Relaxed structures from a DFT study of the etch step (*Si)SiF3 + H2O(g) → *SiH + SiF3(OH)(g) (H2O breaking the last Si-Si back bond; once the site has reacted with 2 HF) on Si(100)-(2×1), with one H on each dimer atom

They can include metastable forms and reference structures, such as a clean host or a free molecule. Learned potentials proposed many of the starting structures, and made any amorphous part.

A slab (3 F, 27 H, 1 O and 56 Si atoms), relaxed in r2SCAN+rVV10 with the first 32 atoms held:
87
Lattice="10.8715 0 0 0 10.8715 0 0 0 27.5" pbc="T T F"
H 0.806 0.806 6.005
H 6.239 0.804 6
H 1.912 1.912 6.005
H 7.35 1.914 6
H 3.524 3.524 6.005
H 8.957 3.522 6
H 4.63 4.63 6.005
H 10.068 4.632 6
H 0.804 6.239 6
H 6.242 6.242 6.005
H 7.348 7.348 6.005
H 1.914 7.35 6
H 3.522 8.957 6
H 8.959 8.959 6.005
H 4.632 10.068 6
H 10.066 10.066 6.005
Si 0 0 6.928
Si 5.436 0 6.928
Si 2.718 2.718 6.928
Si 8.154 2.718 6.928
Si 0 5.436 6.928
Si 5.436 5.436 6.928
Si 2.718 8.154 6.928
Si 8.154 8.154 6.928
Si 4.077 1.359 8.287
Si 9.513 1.359 8.287
Si 1.359 4.077 8.287
Si 6.795 4.077 8.287
Si 4.077 6.795 8.287
Si 9.513 6.795 8.287
Si 1.359 9.513 8.287
Si 6.795 9.513 8.287
Si 8.13 0.026 9.639
Si 5.455 2.692 9.645
Si 10.868 2.735 9.649
Si 8.171 5.416 9.626
Si 2.694 5.456 9.644
Si 0.025 8.122 9.64
Si 5.415 8.163 9.642
Si 2.729 0.006 9.662
Si 4.091 4.093 10.924
Si 6.806 6.784 10.922
Si 9.523 9.519 10.9
Si 1.392 1.42 10.996
Si 9.495 4.066 11.038
Si 6.793 1.358 11.08
Si 1.346 6.772 11.085
Si 4.06 9.497 11.056
Si 5.483 5.392 12.248
Si 8.153 8.171 12.217
Si 0.014 10.863 12.226
Si 2.78 2.81 12.353
Si 5.412 10.854 12.441
Si 8.171 2.723 12.463
Si 10.797 5.428 12.456
Si 2.707 8.137 12.465
Si 9.548 1.234 13.694
Si 4.039 1.406 13.74
Si 4.216 6.748 13.65
Si 9.407 6.886 13.719
Si 6.84 9.435 13.696
Si 1.274 9.556 13.716
Si 1.275 3.983 13.769
Si 6.775 4.124 13.763
H 3.534 5.707 14.47
Si 2.234 0.453 14.917
Si 0.473 2.076 14.91
Si 5.941 7.661 14.934
Si 10.337 8.669 14.942
Si 8.621 10.344 14.914
Si 7.639 5.966 14.962
Si 5.461 2.693 15.087
Si 1.531 5.194 15.739
F 1.791 6.762 15.714
H 6.341 1.722 15.79
H 4.688 3.458 16.1
H 2.579 0.096 16.324
H 0.187 2.408 16.336
H 5.527 8.056 16.312
H 8.258 10.743 16.309
F 0.084 5.111 16.419
H 8.021 5.699 16.373
H 10.656 8.333 16.356
O 8.443 3.169 16.504
H 9.223 3.692 16.724
H 8.664 2.272 16.773
F 2.53 4.596 16.808

A slab (3 F, 27 H, 1 O and 56 Si atoms), relaxed in r2SCAN+rVV10 with the first 32 atoms held:
87
Lattice="10.8715 0 0 0 10.8715 0 0 0 27.5" pbc="T T F"
H 0.806 0.806 6.005
H 6.239 0.804 6
H 1.912 1.912 6.005
H 7.35 1.914 6
H 3.524 3.524 6.005
H 8.957 3.522 6
H 4.63 4.63 6.005
H 10.068 4.632 6
H 0.804 6.239 6
H 6.242 6.242 6.005
H 7.348 7.348 6.005
H 1.914 7.35 6
H 3.522 8.957 6
H 8.959 8.959 6.005
H 4.632 10.068 6
H 10.066 10.066 6.005
Si 0 0 6.928
Si 5.436 0 6.928
Si 2.718 2.718 6.928
Si 8.154 2.718 6.928
Si 0 5.436 6.928
Si 5.436 5.436 6.928
Si 2.718 8.154 6.928
Si 8.154 8.154 6.928
Si 4.077 1.359 8.287
Si 9.513 1.359 8.287
Si 1.359 4.077 8.287
Si 6.795 4.077 8.287
Si 4.077 6.795 8.287
Si 9.513 6.795 8.287
Si 1.359 9.513 8.287
Si 6.795 9.513 8.287
Si 8.13 0.025 9.64
Si 5.453 2.694 9.646
Si 8.173 5.414 9.624
Si 2.694 5.457 9.647
Si 0.028 8.122 9.64
Si 5.414 8.163 9.638
Si 2.728 0.006 9.662
Si 10.867 2.735 9.65
Si 4.09 4.096 10.929
Si 6.812 6.789 10.913
Si 9.526 9.518 10.9
Si 1.395 1.423 10.997
Si 9.494 4.066 11.041
Si 6.785 1.354 11.079
Si 1.349 6.776 11.091
Si 4.056 9.491 11.053
Si 5.478 5.414 12.24
Si 8.161 8.163 12.214
Si 0.014 10.867 12.224
Si 2.784 2.808 12.361
Si 5.412 10.835 12.437
Si 8.16 2.722 12.459
Si 10.801 5.43 12.456
Si 2.709 8.143 12.478
Si 9.541 1.233 13.686
Si 4.035 1.378 13.738
Si 6.757 4.136 13.747
Si 4.225 6.757 13.669
Si 9.404 6.875 13.723
Si 6.844 9.418 13.687
Si 1.266 9.566 13.724
Si 1.277 3.988 13.775
H 3.548 5.691 14.461
Si 2.206 0.472 14.934
Si 0.437 2.106 14.928
Si 10.326 8.67 14.938
Si 8.61 10.346 14.911
Si 7.65 5.944 14.983
Si 5.96 7.654 14.957
Si 5.414 2.724 15.063
Si 1.529 5.253 15.715
F 1.842 6.813 15.679
H 6.31 1.867 15.892
H 4.531 3.488 15.974
H 2.561 0.11 16.338
H 0.078 2.466 16.33
H 5.561 8.139 16.308
H 8.236 10.74 16.301
F 0.088 5.211 16.383
H 8.076 5.593 16.363
H 10.651 8.335 16.352
F 2.512 4.671 16.828
H 4.394 5.218 17.334
O 5.311 5.514 17.317
H 5.344 6.251 17.933

A slab (3 F, 27 H, 1 O and 56 Si atoms), relaxed in r2SCAN+rVV10 with the first 32 atoms held:
87
Lattice="10.8715 0 0 0 10.8715 0 0 0 27.5" pbc="T T F"
H 0.806 0.806 6.005
H 6.239 0.804 6
H 1.912 1.912 6.005
H 7.35 1.914 6
H 3.524 3.524 6.005
H 8.957 3.522 6
H 4.63 4.63 6.005
H 10.068 4.632 6
H 0.804 6.239 6
H 6.242 6.242 6.005
H 7.348 7.348 6.005
H 1.914 7.35 6
H 3.522 8.957 6
H 8.959 8.959 6.005
H 4.632 10.068 6
H 10.066 10.066 6.005
Si 0 0 6.928
Si 5.436 0 6.928
Si 2.718 2.718 6.928
Si 8.154 2.718 6.928
Si 0 5.436 6.928
Si 5.436 5.436 6.928
Si 2.718 8.154 6.928
Si 8.154 8.154 6.928
Si 4.077 1.359 8.287
Si 9.513 1.359 8.287
Si 1.359 4.077 8.287
Si 6.795 4.077 8.287
Si 4.077 6.795 8.287
Si 9.513 6.795 8.287
Si 1.359 9.513 8.287
Si 6.795 9.513 8.287
Si 2.722 0.027 9.636
Si 8.126 0.025 9.642
Si 5.449 2.692 9.648
Si 8.188 5.406 9.645
Si 2.688 5.456 9.648
Si 0.019 8.118 9.638
Si 5.424 8.155 9.635
Si 0.002 2.734 9.655
Si 4.058 4.067 10.931
Si 6.795 6.76 10.934
Si 9.507 9.5 10.901
Si 1.392 1.41 10.999
Si 4.082 9.551 10.989
Si 6.792 1.366 11.084
Si 9.546 4.077 11.077
Si 1.343 6.781 11.089
Si 8.146 8.141 12.228
Si 10.867 10.858 12.211
Si 5.427 5.382 12.252
Si 2.759 2.786 12.386
Si 2.707 8.241 12.355
Si 5.415 10.845 12.441
Si 8.173 2.737 12.456
Si 10.864 5.425 12.541
Si 4.151 6.851 13.537
Si 9.534 1.22 13.677
Si 9.388 6.849 13.74
Si 6.833 9.409 13.701
Si 1.271 9.564 13.693
Si 4.024 1.366 13.765
Si 6.732 4.112 13.756
Si 1.343 3.967 13.891
H 3.122 5.99 14.165
Si 0.421 2.072 14.943
Si 5.868 7.644 14.921
Si 10.351 8.637 14.916
Si 8.631 10.316 14.916
Si 2.195 0.443 14.951
Si 5.661 2.459 15.05
Si 7.575 5.955 14.965
H 6.72 1.416 15.203
Si 2.348 4.871 15.832
F 3.942 4.765 15.906
O 10.502 5.103 16.229
H 2.545 0.042 16.345
H 10.865 2.345 16.346
F 2.034 6.372 16.263
H 5.442 8.041 16.294
H 10.727 8.281 16.32
H 8.297 10.701 16.318
H 5.267 2.832 16.428
H 7.875 5.639 16.389
H 10.542 5.963 16.663
H 10.478 4.454 16.941
F 1.964 3.976 17.097

A slab (3 F, 27 H, 1 O and 56 Si atoms), relaxed in r2SCAN+rVV10 with the first 32 atoms held:
87
Lattice="10.8715 0 0 0 10.8715 0 0 0 27.5" pbc="T T F"
H 0.806 0.806 6.005
H 6.239 0.804 6
H 1.912 1.912 6.005
H 7.35 1.914 6
H 3.524 3.524 6.005
H 8.957 3.522 6
H 4.63 4.63 6.005
H 10.068 4.632 6
H 0.804 6.239 6
H 6.242 6.242 6.005
H 7.348 7.348 6.005
H 1.914 7.35 6
H 3.522 8.957 6
H 8.959 8.959 6.005
H 4.632 10.068 6
H 10.066 10.066 6.005
Si 0 0 6.928
Si 5.436 0 6.928
Si 2.718 2.718 6.928
Si 8.154 2.718 6.928
Si 0 5.436 6.928
Si 5.436 5.436 6.928
Si 2.718 8.154 6.928
Si 8.154 8.154 6.928
Si 4.077 1.359 8.287
Si 9.513 1.359 8.287
Si 1.359 4.077 8.287
Si 6.795 4.077 8.287
Si 4.077 6.795 8.287
Si 9.513 6.795 8.287
Si 1.359 9.513 8.287
Si 6.795 9.513 8.287
Si 8.126 0.023 9.638
Si 0.001 2.736 9.648
Si 5.453 2.689 9.648
Si 8.175 5.415 9.623
Si 2.694 5.453 9.646
Si 0.026 8.121 9.642
Si 5.412 8.171 9.64
Si 2.728 0.009 9.663
Si 4.083 4.084 10.93
Si 6.81 6.792 10.907
Si 9.52 9.518 10.899
Si 1.396 1.424 11
Si 9.504 4.068 11.035
Si 6.784 1.348 11.083
Si 1.35 6.771 11.088
Si 4.058 9.505 11.061
Si 5.479 5.407 12.221
Si 8.154 8.164 12.218
Si 0.008 10.869 12.214
Si 8.178 2.713 12.441
Si 2.785 2.799 12.379
Si 10.809 5.423 12.463
Si 2.706 8.147 12.464
Si 5.405 10.851 12.467
Si 4.222 6.753 13.642
Si 9.55 1.236 13.688
Si 6.773 4.123 13.704
Si 9.415 6.884 13.72
Si 6.841 9.42 13.702
Si 1.265 9.575 13.702
Si 4.032 1.395 13.796
Si 1.28 3.977 13.797
H 3.534 5.697 14.438
Si 7.655 5.929 14.944
Si 5.956 7.633 14.942
Si 10.329 8.684 14.931
Si 8.61 10.353 14.913
Si 2.203 0.447 14.961
Si 0.442 2.092 14.955
Si 5.402 2.807 15.08
F 1.775 6.885 15.532
Si 1.553 5.318 15.686
H 4.585 3.754 15.876
H 6.264 2.015 16.001
H 0.058 2.457 16.35
H 8.036 5.559 16.337
H 5.544 8.019 16.323
H 10.648 8.35 16.345
H 2.517 10.824 16.327
H 8.243 10.752 16.303
F 0.134 5.238 16.403
F 2.588 4.89 16.82
O 3.219 2.196 17.491
H 3.066 3.142 17.589
H 2.659 1.781 18.152

A slab (26 H and 55 Si atoms), relaxed in r2SCAN+rVV10 with the first 32 atoms held:
81
Lattice="10.8715 0 0 0 10.8715 0 0 0 27.5" pbc="T T F"
H 0.806 0.806 6.006
H 6.239 0.804 6
H 1.912 1.912 6.006
H 7.35 1.914 6
H 3.524 3.524 6.006
H 8.957 3.522 6
H 4.63 4.63 6.006
H 10.068 4.632 6
H 0.804 6.239 6
H 6.242 6.242 6.006
H 7.348 7.348 6.006
H 1.914 7.35 6
H 3.522 8.957 6
H 8.959 8.959 6.006
H 4.632 10.068 6
H 10.066 10.066 6.006
Si 0 0 6.928
Si 5.436 0 6.928
Si 2.718 2.718 6.928
Si 8.154 2.718 6.928
Si 0 5.436 6.928
Si 5.436 5.436 6.928
Si 2.718 8.154 6.928
Si 8.154 8.154 6.928
Si 4.077 1.359 8.287
Si 9.513 1.359 8.287
Si 1.359 4.077 8.287
Si 6.795 4.077 8.287
Si 4.077 6.795 8.287
Si 9.513 6.795 8.287
Si 1.359 9.513 8.287
Si 6.795 9.513 8.287
Si 8.13 0.025 9.641
Si 5.456 2.697 9.647
Si 10.863 2.736 9.645
Si 8.162 5.418 9.642
Si 2.695 5.459 9.644
Si 0.03 8.124 9.641
Si 5.419 8.164 9.644
Si 2.735 10.865 9.645
Si 4.075 4.083 10.927
Si 6.777 6.774 10.95
Si 9.517 9.51 10.902
Si 1.384 1.384 10.956
Si 9.508 4.074 11.049
Si 6.793 1.36 11.082
Si 1.363 6.79 11.088
Si 4.078 9.516 11.051
Si 8.158 8.154 12.221
Si 0.003 10.869 12.221
Si 2.751 2.755 12.3
Si 5.407 5.409 12.291
Si 8.169 2.723 12.462
Si 10.842 5.425 12.458
Si 2.727 8.18 12.459
Si 5.43 10.854 12.461
Si 9.571 1.255 13.704
Si 4.022 1.4 13.74
Si 1.32 3.955 13.727
Si 6.751 4.135 13.737
Si 4.199 6.827 13.722
Si 9.437 6.869 13.709
Si 6.892 9.449 13.707
Si 1.283 9.587 13.71
H 2.099 4.744 14.716
H 3.423 6.002 14.68
Si 2.204 0.489 14.947
Si 0.46 2.151 14.942
Si 7.663 5.949 14.946
Si 5.995 7.687 14.948
Si 10.371 8.653 14.929
Si 8.667 10.354 14.932
Si 5.369 2.787 15.073
H 6.224 1.939 15.955
H 4.515 3.634 15.955
H 2.567 0.1 16.342
H 0.079 2.537 16.333
H 8.053 5.584 16.34
H 5.608 8.069 16.337
H 10.751 8.272 16.321
H 8.29 10.735 16.326

A slab (26 H and 55 Si atoms), relaxed in r2SCAN+rVV10 with the first 32 atoms held:
81
Lattice="10.8715 0 0 0 10.8715 0 0 0 27.5" pbc="T T F"
H 0.806 0.806 6.005
H 6.239 0.804 6
H 1.912 1.912 6.005
H 7.35 1.914 6
H 3.524 3.524 6.005
H 8.957 3.522 6
H 4.63 4.63 6.005
H 10.068 4.632 6
H 0.804 6.239 6
H 6.242 6.242 6.005
H 7.348 7.348 6.005
H 1.914 7.35 6
H 3.522 8.957 6
H 8.959 8.959 6.005
H 4.632 10.068 6
H 10.066 10.066 6.005
Si 0 0 6.928
Si 5.436 0 6.928
Si 2.718 2.718 6.928
Si 8.154 2.718 6.928
Si 0 5.436 6.928
Si 5.436 5.436 6.928
Si 2.718 8.154 6.928
Si 8.154 8.154 6.928
Si 4.077 1.359 8.287
Si 9.513 1.359 8.287
Si 1.359 4.077 8.287
Si 6.795 4.077 8.287
Si 4.077 6.795 8.287
Si 9.513 6.795 8.287
Si 1.359 9.513 8.287
Si 6.795 9.513 8.287
Si 8.129 0.024 9.64
Si 5.456 2.698 9.647
Si 10.862 2.736 9.644
Si 8.161 5.419 9.643
Si 2.695 5.459 9.645
Si 0.029 8.124 9.641
Si 5.418 8.163 9.644
Si 2.735 10.865 9.643
Si 4.073 4.08 10.927
Si 9.516 9.509 10.902
Si 1.381 1.382 10.952
Si 9.508 4.076 11.05
Si 6.772 6.772 10.953
Si 4.077 9.517 11.05
Si 6.793 1.36 11.081
Si 1.364 6.79 11.088
Si 8.157 8.152 12.22
Si 0.001 10.868 12.22
Si 2.747 2.75 12.295
Si 5.403 5.406 12.295
Si 8.17 2.723 12.461
Si 10.843 5.427 12.458
Si 2.727 8.182 12.459
Si 5.43 10.855 12.461
Si 9.573 1.259 13.705
Si 4.02 1.401 13.738
Si 1.324 3.955 13.724
Si 6.752 4.133 13.737
Si 4.198 6.829 13.724
Si 9.436 6.871 13.709
Si 6.894 9.452 13.705
Si 1.282 9.589 13.709
H 2.122 4.741 14.698
H 3.412 6.033 14.7
Si 2.204 0.49 14.945
Si 0.463 2.155 14.945
Si 7.663 5.949 14.946
Si 5.998 7.69 14.945
Si 10.37 8.655 14.928
Si 8.667 10.358 14.932
Si 5.35 2.804 15.071
H 4.473 3.68 15.9
H 6.176 1.978 15.999
H 2.569 0.099 16.339
H 0.082 2.542 16.335
H 8.053 5.584 16.34
H 5.611 8.071 16.335
H 10.749 8.276 16.322
H 8.288 10.736 16.324

A molecule (3 F, 1 H, 1 O and 1 Si atoms), relaxed in r2SCAN+rVV10:
6
pbc="F F F"
Si 0.141 0.248 0.22
F 0.523 1.725 -0.118
F -0.884 0.255 1.408
F 1.421 -0.503 0.729
O -0.465 -0.404 -1.112
H -0.737 -1.322 -1.128
